Relaxed structures: Pm-3m VIr3(100) on Pm-3m SrTiO3(110)

3 cells of VIr3(100) on 2 of SrTiO3(110), with [010] along [001]; the film is strained by +2.7% and −3.2% in the plane and +0.4% along its normal. The learned potential PET-MAD placed the film on the substrate, for up to three pairs of terminations. DFT then relaxed up to 6 Å on each side of the interface, with the rest of the substrate held and the rest of the film rigid, and the same atoms of each slab alone.

The interface (36 Ir, 42 O, 14 Sr, 14 Ti and 12 V atoms), relaxed in r2SCAN+rVV10:
118
Lattice="3.902 0 0 0 11.0365 0 0 0 48" pbc="T T F"
O 1.954 4.438 7.293
O 1.954 9.956 7.293
O 0.002 2.602 8.199
O 0.002 8.12 8.199
Ti 1.952 3.034 8.322
Ti 1.952 8.552 8.322
Sr 0.001 0.075 8.376
Sr 0.001 5.593 8.376
O 1.952 1.203 9.612
O 1.952 6.721 9.612
O 1.95 3.964 9.872
O 1.95 9.482 9.872
Ti 1.953 0.065 11.099
Sr 0.001 2.793 11.146
O 0 5.502 11.107
Ti 1.953 5.583 11.099
Sr 0.001 8.312 11.146
O 0 11.02 11.107
O 1.951 1.38 12.492
O 1.951 4.139 12.492
O 1.951 6.898 12.492
O 1.951 9.657 12.492
Sr 0 0 13.872
O 0 2.759 13.872
Ti 1.951 2.759 13.872
Sr 0 5.518 13.872
O 0 8.277 13.872
Ti 1.951 8.277 13.872
O 1.951 1.38 15.251
O 1.951 4.139 15.251
O 1.951 6.898 15.251
O 1.951 9.657 15.251
O 0 0 16.631
Ti 1.951 0 16.631
Sr 0 2.759 16.631
O 0 5.518 16.631
Ti 1.951 5.518 16.631
Sr 0 8.277 16.631
O 1.951 1.38 18.011
O 1.951 4.139 18.011
O 1.951 6.898 18.011
O 1.951 9.657 18.011
Sr 0 0 19.39
O 0 2.759 19.39
Ti 1.951 2.759 19.39
Sr 0 5.518 19.39
O 0 8.277 19.39
Ti 1.951 8.277 19.39
O 1.944 4.176 20.711
O 1.955 1.393 20.834
O 1.944 6.96 20.794
O 1.97 9.688 20.755
Ti 1.953 5.49 22.148
O 3.889 5.562 22.081
Sr 0.008 8.233 22.093
Ti 2.002 11.028 22.138
Sr 3.893 2.769 22.179
O 0.018 10.982 22.158
O 1.94 4.1 23.397
O 1.882 9.499 23.548
O 2.035 1.263 23.635
O 1.903 6.845 23.654
Sr 0.166 0.055 24.699
Sr 0.024 5.408 24.651
O 0.037 2.737 24.781
Ti 1.947 8.276 25.043
Ti 1.876 2.689 25.073
O 3.738 7.793 25.41
O 2.317 4.322 26.048
O 2.388 10.058 26.043
V 3.569 7.332 27.407
Ir 1.438 1.716 27.5
V 3.33 3.556 27.511
Ir 1.394 5.516 27.496
Ir 1.431 9.067 27.567
V 3.296 10.919 27.602
Ir 1.466 3.595 29.329
Ir 3.402 1.753 29.38
Ir 3.422 5.423 29.372
Ir 1.47 7.254 29.399
Ir 3.42 9.091 29.418
Ir 1.451 10.942 29.395
Ir 1.434 1.759 31.302
V 3.397 3.596 31.33
Ir 1.456 5.408 31.298
V 3.413 7.253 31.333
Ir 1.452 9.105 31.322
V 3.396 10.942 31.35
Ir 3.402 1.745 33.209
Ir 1.451 3.585 33.209
Ir 3.402 5.424 33.209
Ir 1.451 7.263 33.209
Ir 3.402 9.103 33.209
Ir 1.451 10.942 33.209
Ir 1.451 1.745 35.117
V 3.402 3.585 35.117
Ir 1.451 5.424 35.117
V 3.402 7.263 35.117
Ir 1.451 9.103 35.117
V 3.402 10.942 35.117
Ir 3.402 1.745 36.99
Ir 1.45 3.585 37.011
Ir 3.402 5.424 36.99
Ir 1.45 7.264 37.011
Ir 3.402 9.103 36.99
Ir 1.45 10.943 37.011
Ir 1.449 1.744 38.928
Ir 1.449 5.423 38.928
Ir 1.449 9.102 38.928
V 3.41 3.585 38.991
V 3.41 7.264 38.991
V 3.41 10.943 38.991
Ir 3.405 1.747 40.689
Ir 1.457 3.583 40.749
Ir 3.405 5.426 40.689
Ir 1.457 7.262 40.749
Ir 3.405 9.105 40.689
Ir 1.457 10.941 40.749

The strained slab of Pm-3m VIr3(100) alone (36 Ir and 12 V atoms), relaxed in r2SCAN+rVV10:
48
Lattice="3.902 0 0 0 11.0365 0 0 0 26.88" pbc="T T F"
Ir 1.526 1.732 6.863
V 3.473 3.571 6.912
Ir 1.526 5.411 6.863
V 3.473 7.25 6.912
Ir 1.526 9.09 6.863
V 3.472 10.929 6.912
Ir 3.475 1.732 8.712
Ir 1.524 3.571 8.702
Ir 3.475 5.411 8.711
Ir 1.524 7.25 8.703
Ir 3.475 9.089 8.712
Ir 1.524 10.929 8.703
Ir 1.524 1.732 10.636
Ir 1.524 5.411 10.636
Ir 1.524 9.089 10.636
V 3.475 3.571 10.673
V 3.475 7.25 10.673
V 3.475 10.929 10.673
Ir 3.475 1.732 12.534
Ir 1.524 3.571 12.534
Ir 3.475 5.411 12.534
Ir 1.524 7.25 12.534
Ir 3.475 9.09 12.534
Ir 1.524 10.929 12.534
Ir 1.524 1.732 14.441
V 3.475 3.571 14.441
Ir 1.524 5.411 14.441
V 3.475 7.25 14.441
Ir 1.524 9.09 14.441
V 3.475 10.929 14.441
Ir 3.475 1.732 16.315
Ir 1.523 3.572 16.335
Ir 3.475 5.41 16.315
Ir 1.523 7.251 16.335
Ir 3.475 9.089 16.315
Ir 1.523 10.93 16.335
Ir 1.522 1.731 18.253
V 3.483 3.572 18.316
Ir 1.522 5.409 18.253
V 3.483 7.251 18.316
Ir 1.522 9.088 18.253
V 3.483 10.929 18.316
Ir 3.478 1.734 20.014
Ir 3.478 5.413 20.014
Ir 3.478 9.092 20.014
Ir 1.53 3.57 20.073
Ir 1.53 7.249 20.073
Ir 1.53 10.928 20.073

The interface (36 Ir, 42 O, 14 Sr, 14 Ti and 12 V atoms), relaxed in r2SCAN+rVV10:
118
Lattice="3.902 0 0 0 11.0365 0 0 0 48" pbc="T T F"
O 1.954 4.438 7.157
O 1.954 9.956 7.157
O 0.002 2.602 8.062
O 0.002 8.12 8.062
Sr 0.001 0.075 8.239
Ti 1.952 3.034 8.185
Sr 0.001 5.593 8.239
Ti 1.952 8.552 8.185
O 1.952 1.203 9.476
O 1.952 6.721 9.476
O 1.95 3.964 9.736
O 1.95 9.482 9.736
Ti 1.953 0.065 10.963
Sr 0.001 2.793 11.009
O 0 5.502 10.971
Ti 1.953 5.583 10.963
Sr 0.001 8.312 11.009
O 0 11.02 10.971
O 1.951 1.38 12.356
O 1.951 4.139 12.356
O 1.951 6.898 12.356
O 1.951 9.657 12.356
Sr 0 0 13.735
O 0 2.759 13.735
Ti 1.951 2.759 13.735
Sr 0 5.518 13.735
O 0 8.277 13.735
Ti 1.951 8.277 13.735
O 1.951 1.38 15.115
O 1.951 4.139 15.115
O 1.951 6.898 15.115
O 1.951 9.657 15.115
O 0 0 16.494
Ti 1.951 0 16.494
Sr 0 2.759 16.494
O 0 5.518 16.494
Ti 1.951 5.518 16.494
Sr 0 8.277 16.494
O 1.951 1.38 17.874
O 1.951 4.139 17.874
O 1.951 6.898 17.874
O 1.951 9.657 17.874
Sr 0 0 19.253
O 0 2.759 19.253
Ti 1.951 2.759 19.253
Sr 0 5.518 19.253
O 0 8.277 19.253
Ti 1.951 8.277 19.253
O 1.954 4.175 20.588
O 1.949 9.69 20.582
O 1.949 1.415 20.689
O 1.959 6.938 20.703
Sr 0.003 2.754 21.988
O 0.011 5.503 22.008
Ti 1.956 5.52 22.012
Sr 3.895 8.266 21.998
Ti 1.937 11.034 21.994
O 3.897 11.011 21.989
O 1.986 3.982 23.271
O 1.945 9.498 23.268
O 1.948 1.197 23.518
O 1.955 6.711 23.559
O 0.027 2.65 24.668
Ti 1.926 2.793 24.733
Sr 0.022 5.48 24.686
O 3.899 8.18 24.71
Sr 3.851 11.018 24.657
Ti 1.917 8.347 24.756
O 1.92 4.274 25.911
O 1.917 9.91 25.863
Ir 2.713 1.589 27.58
Ir 0.761 3.428 27.587
Ir 2.693 5.319 27.58
Ir 0.753 7.106 27.627
Ir 2.67 8.913 27.57
Ir 0.766 10.797 27.619
V 0.784 1.596 29.28
V 0.723 5.277 29.321
V 0.735 8.947 29.314
Ir 2.797 3.431 29.409
Ir 2.725 7.114 29.419
Ir 2.808 10.792 29.418
Ir 2.721 1.596 31.329
Ir 0.778 3.438 31.347
Ir 2.733 5.263 31.34
Ir 0.767 7.111 31.342
Ir 2.732 8.962 31.344
Ir 0.782 10.789 31.352
V 0.772 1.594 33.213
Ir 2.723 3.434 33.213
V 0.772 5.273 33.213
Ir 2.723 7.113 33.213
V 0.772 8.952 33.213
Ir 2.723 10.791 33.213
Ir 2.723 1.594 35.121
Ir 0.772 3.434 35.121
Ir 2.723 5.273 35.121
Ir 0.772 7.113 35.121
Ir 2.723 8.952 35.121
Ir 0.772 10.791 35.121
V 0.774 1.593 36.957
Ir 2.722 3.432 37.04
V 0.774 5.271 36.957
Ir 2.722 7.111 37.04
V 0.774 8.95 36.957
Ir 2.722 10.789 37.04
Ir 2.723 1.593 38.976
Ir 0.773 3.432 38.952
Ir 2.723 5.272 38.976
Ir 0.773 7.11 38.952
Ir 2.723 8.951 38.976
Ir 0.773 10.789 38.952
V 0.78 1.592 40.743
V 0.78 5.271 40.743
V 0.78 8.95 40.743
Ir 2.723 3.432 40.847
Ir 2.723 7.11 40.847
Ir 2.723 10.789 40.847

The strained slab of Pm-3m VIr3(100) alone (36 Ir and 12 V atoms), relaxed in r2SCAN+rVV10:
48
Lattice="3.902 0 0 0 11.0365 0 0 0 26.88" pbc="T T F"
Ir 2.767 1.562 6.829
Ir 2.767 5.241 6.829
Ir 2.767 8.92 6.829
Ir 0.816 3.402 6.851
Ir 0.816 7.081 6.851
Ir 0.816 10.76 6.851
V 0.816 1.562 8.503
V 0.816 5.241 8.503
V 0.816 8.92 8.503
Ir 2.767 3.402 8.66
Ir 2.767 7.081 8.66
Ir 2.767 10.759 8.66
Ir 2.767 1.562 10.561
Ir 0.816 3.402 10.576
Ir 2.767 5.241 10.561
Ir 0.816 7.081 10.576
Ir 2.767 8.92 10.561
Ir 0.816 10.76 10.576
V 0.816 1.562 12.438
Ir 2.767 3.402 12.438
V 0.816 5.241 12.438
Ir 2.767 7.081 12.438
V 0.816 8.92 12.438
Ir 2.767 10.76 12.438
Ir 2.767 1.562 14.345
Ir 0.816 3.402 14.345
Ir 2.767 5.241 14.345
Ir 0.816 7.081 14.345
Ir 2.767 8.92 14.345
Ir 0.816 10.76 14.345
V 0.818 1.561 16.182
V 0.818 5.239 16.182
V 0.818 8.918 16.182
Ir 2.765 3.4 16.265
Ir 2.765 7.079 16.265
Ir 2.765 10.757 16.265
Ir 2.767 1.561 18.201
Ir 0.817 3.4 18.177
Ir 2.767 5.24 18.201
Ir 0.817 7.079 18.177
Ir 2.767 8.919 18.201
Ir 0.817 10.757 18.177
V 0.824 1.56 19.967
V 0.824 5.239 19.967
V 0.824 8.918 19.967
Ir 2.767 3.4 20.072
Ir 2.767 7.079 20.072
Ir 2.767 10.757 20.072
